Relaxed crystal structures

VFeSb (P63/mmc), relaxed in PBEsol:
{"group": "P6_3/mmc", "cell": {"a": 4.338, "c": 5.221}, "sites": [["V", "2a", 0, 0, 0], ["Fe", "2c", "1/3", "2/3", 0.25], ["Sb", "2d", "1/3", "2/3", 0.75]]}

KNiSe (P63/mmc), relaxed in PBEsol:
{"group": "P6_3/mmc", "cell": {"a": 3.949, "c": 10.074}, "sites": [["K", "2a", 0, 0, 0], ["Ni", "2c", "1/3", "2/3", 0.25], ["Se", "2d", "1/3", "2/3", 0.75]]}

BaNiAs (P63/mmc), relaxed in PBEsol:
{"group": "P6_3/mmc", "cell": {"a": 4.089, "c": 9.532}, "sites": [["Ba", "2a", 0, 0, 0], ["Ni", "2c", "1/3", "2/3", 0.25], ["As", "2d", "1/3", "2/3", 0.75]]}
